Relaxed structures from a DFT study of a free-standing (100) film of 8 cation layers cut from tetragonal (P42/nmc) ZrO2; indexed on a 3.6 × 3.6 × 5.2 Å cell, at +1.5% biaxial strain, bare

They can include metastable forms, forms that only their symmetry keeps from distorting, and reference structures, such as a clean host or a free molecule. Many lattices were held, and may come from another functional. Learned potentials proposed many of the starting structures, and made any amorphous part.

A bulk crystal (ZrO2), relaxed in r2SCAN+rVV10 with the lattice of the film's plane held:
{"group": "Pmmn", "origin": 2, "cell": {"a": 3.554, "b": 3.649, "c": 5.282}, "sites": [["O", "2b", 0.25, 0.75, 0.0548], ["O", "2b", 0.25, 0.75, 0.5565], ["Zr", "2a", 0.25, 0.25, 0.7478]]}

A film (32 O and 16 Zr atoms), relaxed in r2SCAN+rVV10:
48
Lattice="5.2819 0 0 0 7.2973 0 0 0 27.5" pbc="T T F"
O 2.894 1.584 6.991
O 1.13 5.295 7.334
O 3.633 5.461 7.513
O 0.514 2.225 7.596
Zr 2.133 3.45 7.682
Zr 2.394 7.096 7.662
Zr 5.03 5.433 8.943
O 3.568 3.346 9.17
O 0.97 7.176 9.168
O 3.661 0.116 9.285
Zr 5.146 1.812 9.386
O 1.014 3.782 9.486
O 1.411 1.747 10.921
O 4.225 5.305 10.9
Zr 2.564 0.014 11.143
Zr 2.591 3.675 11.093
O 4.013 1.891 11.237
O 1.64 5.527 11.312
O 1.059 3.568 12.753
Zr 5.256 5.478 12.754
O 3.701 7.13 12.784
O 1.061 0.073 12.915
Zr 5.273 1.808 12.861
O 3.727 3.792 12.911
O 4.184 1.639 14.573
Zr 2.62 3.675 14.598
O 1.554 5.408 14.566
O 1.561 1.923 14.712
O 4.201 5.623 14.676
Zr 2.657 7.293 14.731
O 0.983 7.281 16.12
O 3.854 3.557 16.227
Zr 0.045 5.518 16.336
Zr 0.021 1.805 16.375
O 3.708 0.064 16.592
O 1.171 3.734 16.558
O 1.589 1.708 18.02
Zr 2.705 3.673 18.044
O 4.297 5.187 18.209
O 4.237 2.043 18.312
O 1.686 5.681 18.25
Zr 2.952 0.074 18.625
Zr 0.432 1.914 19.785
O 1.745 3.604 19.795
Zr 0.275 5.311 19.803
O 4.539 7.21 19.894
O 1.753 0.401 20.232
O 4.706 3.698 20.509

A film (32 O and 16 Zr atoms), relaxed in r2SCAN+rVV10:
48
Lattice="5.2819 0 0 0 7.2973 0 0 0 27.5" pbc="T T F"
O 3.169 1.867 6.991
O 0.933 5.738 7.285
O 3.404 5.391 7.568
Zr 2.175 0.077 7.707
O 0.847 1.778 7.667
Zr 2.317 3.51 7.669
Zr 4.946 5.508 8.867
O 3.617 0.201 9.195
O 3.603 3.381 9.248
O 0.952 3.817 9.276
Zr 5.186 1.837 9.425
O 0.963 7.182 9.425
O 1.457 1.872 10.933
O 4.208 5.46 10.899
Zr 2.573 0.007 11.128
Zr 2.567 3.695 11.125
O 4.056 1.786 11.241
O 1.652 5.476 11.326
Zr 5.236 5.52 12.72
O 1.007 0.075 12.813
O 1.032 3.609 12.833
Zr 5.281 1.834 12.877
O 3.708 3.757 12.86
O 3.623 7.122 12.855
O 4.249 1.661 14.609
Zr 2.649 3.694 14.609
O 1.628 5.447 14.626
O 1.633 1.898 14.697
O 4.271 5.559 14.658
Zr 2.698 0.001 14.774
O 0.996 0.002 16.163
O 3.872 3.564 16.251
Zr 0.081 5.517 16.338
Zr 0.082 1.829 16.388
O 1.202 3.712 16.55
O 3.731 0.007 16.593
O 1.665 1.711 18.045
Zr 2.751 3.668 18.062
O 4.348 5.184 18.227
O 1.733 5.649 18.249
O 4.307 2.022 18.311
Zr 2.995 0.046 18.631
Zr 0.484 1.902 19.793
O 1.799 3.589 19.821
Zr 0.329 5.313 19.817
O 4.558 7.199 19.915
O 1.762 0.33 20.224
O 4.756 3.688 20.509

A film (32 O and 16 Zr atoms), relaxed in r2SCAN+rVV10:
48
Lattice="5.2819 0 0 0 7.2973 0 0 0 27.5" pbc="T T F"
O 3.161 1.871 7.003
O 0.92 5.75 7.296
O 3.392 5.398 7.585
Zr 2.166 0.08 7.72
O 0.841 1.785 7.683
Zr 2.313 3.513 7.684
Zr 4.938 5.512 8.881
O 3.611 0.208 9.211
O 3.598 3.385 9.26
O 0.947 3.825 9.291
Zr 5.18 1.845 9.441
O 0.957 7.185 9.44
O 1.451 1.873 10.943
O 4.2 5.461 10.912
Zr 2.567 0.012 11.135
Zr 2.562 3.705 11.144
O 4.044 1.802 11.258
O 1.64 5.486 11.348
Zr 5.229 5.521 12.743
O 1.013 0.083 12.85
O 1.027 3.603 12.838
Zr 5.272 1.838 12.889
O 3.7 3.785 12.881
O 3.627 7.125 12.859
O 4.211 1.695 14.596
Zr 2.644 3.68 14.638
O 1.608 5.435 14.611
O 1.598 1.894 14.723
O 4.243 5.588 14.689
Zr 2.662 0.006 14.758
O 0.978 7.257 16.201
O 3.891 3.583 16.271
Zr 0.073 5.46 16.345
Zr 0.055 1.806 16.401
O 3.688 0.136 16.584
O 1.219 3.717 16.559
O 1.639 1.697 18.011
Zr 2.774 3.654 18.112
O 4.268 5.354 18.213
O 4.358 2.108 18.321
O 1.677 5.582 18.323
Zr 2.899 0.032 18.555
Zr 0.513 2.016 19.812
Zr 0.25 5.664 19.829
O 2.128 3.245 19.908
O 4.294 0.002 19.987
O 1.516 0.169 20.154
O 5.025 3.877 20.497

A film (32 O and 16 Zr atoms), relaxed in r2SCAN+rVV10:
48
Lattice="5.2819 0 0 0 7.2973 0 0 0 27.5" pbc="T T F"
O 2.867 5.691 7.009
O 1.056 1.991 7.338
O 3.552 1.833 7.51
O 0.485 5.086 7.588
Zr 2.33 0.177 7.668
Zr 2.09 3.828 7.688
Zr 4.963 1.865 8.932
O 0.917 0.118 9.184
O 3.535 3.921 9.176
O 3.609 7.179 9.274
Zr 5.114 5.486 9.382
O 0.962 3.521 9.481
O 4.204 1.945 10.913
O 1.395 5.543 10.933
Zr 2.549 3.643 11.098
O 4.002 5.415 11.222
Zr 2.539 7.295 11.152
O 1.637 1.794 11.302
Zr 5.23 1.836 12.734
O 3.647 0.114 12.812
O 1.01 3.725 12.776
O 3.681 3.525 12.893
Zr 5.25 5.512 12.857
O 1.001 7.266 12.881
O 4.273 1.661 14.634
O 1.607 1.91 14.649
Zr 2.631 3.665 14.608
O 4.201 5.609 14.615
O 1.592 5.431 14.656
Zr 2.668 0.052 14.754
O 0.977 0.015 16.149
O 3.861 3.631 16.238
Zr 0.061 5.526 16.349
Zr 0.053 1.838 16.358
O 1.173 3.699 16.552
O 3.701 7.293 16.581
O 1.664 1.714 18.056
Zr 2.726 3.669 18.056
O 4.308 5.213 18.234
O 1.678 5.649 18.202
O 4.293 2.036 18.284
Zr 2.968 0.04 18.612
Zr 0.456 1.903 19.775
O 1.784 3.611 19.813
Zr 0.314 5.337 19.809
O 4.515 7.226 19.907
O 1.705 0.275 20.197
O 4.746 3.696 20.491

A film (32 O and 16 Zr atoms), relaxed in r2SCAN+rVV10:
48
Lattice="5.2819 0 0 0 7.2973 0 0 0 26.9" pbc="T T F"
O 0.27 1.824 6.986
O 2.715 1.825 7.041
O 0.269 5.473 6.986
O 2.715 5.473 7.041
Zr 1.399 0 7.374
Zr 1.399 3.649 7.374
Zr 4.107 1.825 8.489
Zr 4.107 5.473 8.49
O 5.235 0 8.767
O 5.235 3.649 8.767
O 2.702 0.001 8.907
O 2.702 3.649 8.907
O 3.744 1.825 10.631
O 3.744 5.473 10.631
O 1.214 1.825 10.781
O 1.214 5.474 10.781
Zr 2.223 0 10.985
Zr 2.223 3.649 10.985
Zr 4.981 1.825 12.254
Zr 4.98 5.473 12.254
O 0.721 0 12.47
O 0.721 3.649 12.47
O 3.472 0.001 12.577
O 3.472 3.65 12.577
O 4.455 1.825 14.322
O 4.455 5.474 14.322
O 1.924 1.825 14.43
O 1.924 5.474 14.43
Zr 2.946 0.001 14.646
Zr 2.946 3.65 14.646
Zr 0.422 1.826 15.915
Zr 0.422 5.474 15.915
O 1.431 0.001 16.119
O 1.431 3.65 16.119
O 4.183 0.001 16.269
O 4.183 3.65 16.269
O 5.226 1.825 17.993
O 5.226 5.474 17.993
O 2.693 1.826 18.133
O 2.693 5.474 18.133
Zr 3.821 0.001 18.411
Zr 3.821 3.65 18.41
Zr 1.247 1.826 19.527
Zr 1.247 5.474 19.526
O 2.376 0.001 19.914
O 5.213 0.001 19.859
O 5.213 3.65 19.859
O 2.376 3.65 19.914
